Relaxed surfaces of Li2FeAlO4 (C2221)

Miller indices refer to the conventional cell with roughly a = 7.5 Å, b = 7.5 Å, c = 6.3 Å. A slab's termination, or an adsorbate's site, needn't be the most stable one. Unless it was free, the lattice is the bulk crystal's, which may come from another functional.

A (110) slab (4 Al, 4 Fe, 8 Li and 16 O atoms), relaxed in r2SCAN+U with the first 16 atoms held:
32
Lattice="5.2785 0 0 0 6.3172 0 0 0 22.8533" pbc="T T F"
O 3.691 4.796 9.632
Al 1.703 1.579 9.703
Li 1.65 4.738 9.757
O 3.465 1.521 9.861
O 0.953 0.134 10.372
Li 4.286 3.159 10.446
Fe 4.346 0 10.505
O 1.043 3.025 10.461
Fe 0.933 3.159 12.348
Li 0.992 0 12.407
O 4.235 6.183 12.393
O 4.325 3.293 12.482
O 1.814 4.68 12.992
Li 3.628 1.579 13.097
O 1.588 1.637 13.221
Al 3.575 4.738 13.15
O 4.261 6.258 7.214
Li 0.768 0.026 7.287
Fe 0.775 3.233 7.332
O 4.262 3.32 7.278
Li 3.577 1.543 7.739
O 1.763 4.725 7.673
Al 3.55 4.859 7.845
O 1.52 1.675 7.933
O 3.758 4.834 14.92
Al 1.729 1.701 15.009
Li 1.702 4.702 15.114
O 3.517 1.567 15.18
Fe 4.504 0.074 15.521
O 1.017 0.161 15.575
O 1.018 3.1 15.639
Li 4.511 3.185 15.566

A (111) slab (6 Al, 6 Fe, 12 Li and 24 O atoms, net moment 1.6 μB), relaxed in r2SCAN+U with the first 16 atoms held:
48
Lattice="5.2785 0 0 -0.064 8.232 0 0 0 25.7531" pbc="T T F"
Li 3.564 3.525 11.12
O 1.524 3.49 11.253
Fe 0.869 5.217 11.558
O 4.261 5.234 11.747
Fe 4.346 0.591 12.169
O 0.953 0.779 12.153
Al 1.703 2.317 12.566
O 3.465 2.171 12.65
O 1.75 5.972 13.028
Al 3.511 5.915 13.187
O 4.171 7.51 13.532
Li 0.928 7.603 13.629
O 1.043 2.94 14.074
Li 4.286 3.053 14.149
Li 1.65 4.707 14.633
O 3.691 4.831 14.574
Li 3.292 6.953 7.104
O 1.398 6.71 7.211
O 4.212 0.192 7.833
O 0.982 3.92 8.19
Fe 4.407 3.922 8.34
Fe 0.573 7.926 8.288
Al 1.685 5.461 8.438
O 3.434 5.515 8.484
O 1.683 0.948 9.127
Al 3.436 0.972 9.198
O 4.11 2.528 9.564
Li 0.941 2.617 9.616
O 0.96 6.322 9.882
Li 4.124 6.322 10.109
O 3.632 8.098 10.566
Li 1.689 7.986 10.791
O 1.638 0.12 15.218
Li 3.625 0.135 15.187
Fe 0.928 1.803 15.619
O 4.32 1.834 15.758
Fe 4.329 5.466 16.243
O 0.946 5.672 16.172
Al 1.674 7.231 16.621
O 3.442 7.034 16.709
O 1.817 2.663 17.04
Al 3.581 2.538 17.208
O 4.321 4.088 17.499
Li 0.947 4.242 17.496
O 0.949 7.981 17.978
Li 4.401 8.011 18.106
O 3.623 1.393 18.548
Li 1.701 1.281 18.595

A (221) slab (10 Al, 10 Fe, 20 Li and 40 O atoms, net moment 1.5 μB), relaxed in r2SCAN+U with the first 32 atoms held:
80
Lattice="5.2785 0 0 -0.064 13.6926 0 0 0 26.9956" pbc="T T F"
Al 1.703 2.122 11.326
O 0.953 0.53 11.386
O 3.465 2.007 11.449
Fe 4.346 0.355 11.457
Fe 0.869 10.423 11.94
Li 3.564 8.677 12.022
O 4.261 10.495 12.115
O 1.524 8.682 12.16
O 3.691 5.117 12.5
O 1.043 3.163 12.582
Li 4.286 3.292 12.62
Li 1.65 5.016 12.593
O 1.75 11.578 13.121
O 4.171 13.196 13.147
Li 0.928 13.315 13.212
Al 3.511 11.571 13.289
O 0.953 6.359 13.821
Al 1.703 7.951 13.761
Fe 4.346 6.184 13.892
O 3.465 7.836 13.884
Fe 0.933 2.559 14.375
Li 3.628 0.813 14.457
O 1.588 0.819 14.595
O 4.325 2.632 14.55
O 3.691 10.946 14.935
O 1.043 8.992 15.017
Li 1.65 10.845 15.028
Li 4.286 9.121 15.055
O 1.814 3.715 15.556
O 4.235 5.333 15.582
Li 0.992 5.451 15.647
Al 3.575 3.707 15.724
Li 3.348 10.885 7.219
O 1.42 10.754 7.292
O 4.157 12.543 7.321
Fe 0.675 12.39 7.476
O 1.684 13.686 8.254
O 4.258 1.562 8.421
Al 3.523 0.04 8.462
Li 0.759 1.597 8.507
Al 1.646 9.93 8.862
O 3.406 9.93 8.869
O 0.961 8.346 8.996
Fe 4.393 8.391 9.207
Li 3.576 2.819 9.516
O 1.527 2.88 9.715
Fe 0.777 4.533 9.721
O 4.259 4.656 9.717
O 0.985 11.023 10.104
O 3.591 12.962 10.083
Li 4.192 11.163 10.185
Li 1.662 12.849 10.283
O 1.746 5.738 10.676
O 4.167 7.352 10.756
Li 0.973 7.503 10.766
Al 3.511 5.756 10.876
Al 1.733 0.147 16.247
O 0.951 12.213 16.236
O 3.51 -0.001 16.319
Fe 4.332 12.047 16.336
Li 3.587 6.708 16.823
Fe 0.93 8.384 16.833
O 1.656 6.655 16.97
O 4.321 8.449 16.962
Li 4.488 1.297 17.32
O 1.018 1.225 17.364
O 3.769 3.112 17.388
Li 1.717 2.903 17.53
O 1.816 9.614 17.937
Li 0.936 11.251 17.92
O 4.311 11.123 17.951
Al 3.581 9.553 18.146
Fe 4.517 4.328 18.535
O 1.034 4.395 18.595
Al 1.764 6.021 18.648
O 3.537 5.827 18.816
O 1.035 7.106 19.73
Li 4.509 7.242 19.844
O 3.642 8.876 19.762
Li 1.739 8.749 19.858

A (332) slab (14 Al, 14 Fe, 28 Li and 56 O atoms, net moment 3.1 μB), relaxed in r2SCAN+U with the first 48 atoms held:
112
Lattice="5.2785 0 0 -0.1281 21.6932 0 0 0 26.592" pbc="T T F"
O 1.75 5.895 11.562
O 0.979 11.2 11.618
Fe 4.346 0.448 11.723
O 0.953 0.631 11.671
Al 3.511 5.869 11.728
Li 4.222 11.324 11.671
Li 3.5 16.741 11.681
Al 1.703 2.219 11.79
O 4.171 7.5 11.769
Li 0.928 7.61 11.847
Li 1.586 13.039 11.837
O 3.627 13.15 11.756
O 1.459 16.731 11.818
Fe 0.805 18.485 11.795
O 3.465 2.091 11.9
O 4.197 18.538 11.977
O 1.686 19.501 13.099
O 1.043 3.112 13.155
Li 4.286 3.237 13.208
Li 3.564 8.654 13.218
O 0.889 14.237 13.208
O 3.691 5.063 13.293
Fe 0.869 10.398 13.332
Fe 4.282 14.054 13.26
Al 1.639 15.825 13.327
Al 3.447 19.475 13.265
O 4.107 21.106 13.306
Li 1.65 4.952 13.374
O 1.524 8.644 13.355
O 3.4 15.697 13.437
Li 0.864 21.216 13.384
O 4.261 10.45 13.514
O 1.75 11.414 14.636
O 0.953 6.149 14.745
O 0.979 16.718 14.692
Li 4.222 16.843 14.745
Li 3.628 0.567 14.755
Fe 4.346 5.967 14.797
Al 3.511 11.388 14.802
O 4.171 13.019 14.843
O 3.627 18.669 14.83
O 1.588 0.557 14.892
Fe 0.933 2.311 14.869
Al 1.703 7.737 14.864
Li 0.928 13.129 14.921
Li 1.586 18.558 14.911
O 3.465 7.61 14.974
O 4.325 2.363 15.051
O 1.351 19.334 7.211
Li 3.279 19.478 7.154
O 4.09 21.111 7.439
Fe 0.607 20.938 7.587
O 1.747 0.447 8.499
O 0.902 16.748 8.633
Al 3.521 0.47 8.709
O 1.413 11.267 8.747
Li 3.353 11.364 8.676
Al 1.581 18.339 8.678
O 3.341 18.346 8.686
O 4.258 1.986 8.835
Li 0.759 2.015 8.93
O 4.157 13.036 8.909
Fe 4.331 16.782 8.852
Fe 0.69 12.896 8.959
O 1.671 13.986 10.034
O 0.92 19.286 10.036
Li 3.577 3.11 10.066
Li 4.126 19.418 10.134
O 0.952 8.698 10.152
Al 1.636 10.281 10.243
O 3.4 10.29 10.219
Al 3.435 13.988 10.221
O 3.528 21.216 10.234
O 1.53 3.152 10.274
O 4.109 15.574 10.281
Li 0.901 15.729 10.304
Fe 4.385 8.711 10.367
Li 1.598 21.083 10.423
Fe 0.781 4.792 10.486
O 4.262 4.914 10.454
O 1.81 3.381 16.144
O 0.984 8.701 16.098
Li 4.451 8.794 16.097
Li 3.524 14.242 16.233
O 4.297 4.892 16.316
Li 0.927 5.01 16.328
O 0.888 19.778 16.266
Al 3.577 3.302 16.354
O 3.72 10.593 16.377
O 1.593 14.169 16.369
Fe 0.867 15.905 16.426
Fe 4.269 19.602 16.35
Al 1.612 21.391 16.449
Li 1.665 10.352 16.496
O 3.385 21.23 16.53
O 4.258 15.953 16.561
O 1.025 0.643 17.689
Li 4.466 0.753 17.748
O 0.979 11.729 17.718
Fe 4.462 11.677 17.657
O 1.754 16.998 17.665
O 4.252 18.493 17.846
Li 0.877 18.631 17.833
O 3.636 2.426 17.871
Al 3.52 16.914 17.864
Li 1.729 2.274 17.954
Al 1.704 13.343 17.962
O 3.478 13.132 18.102
O 0.975 14.29 19.165
Li 4.451 14.422 19.291
O 3.582 16.053 19.389
Li 1.68 15.91 19.477
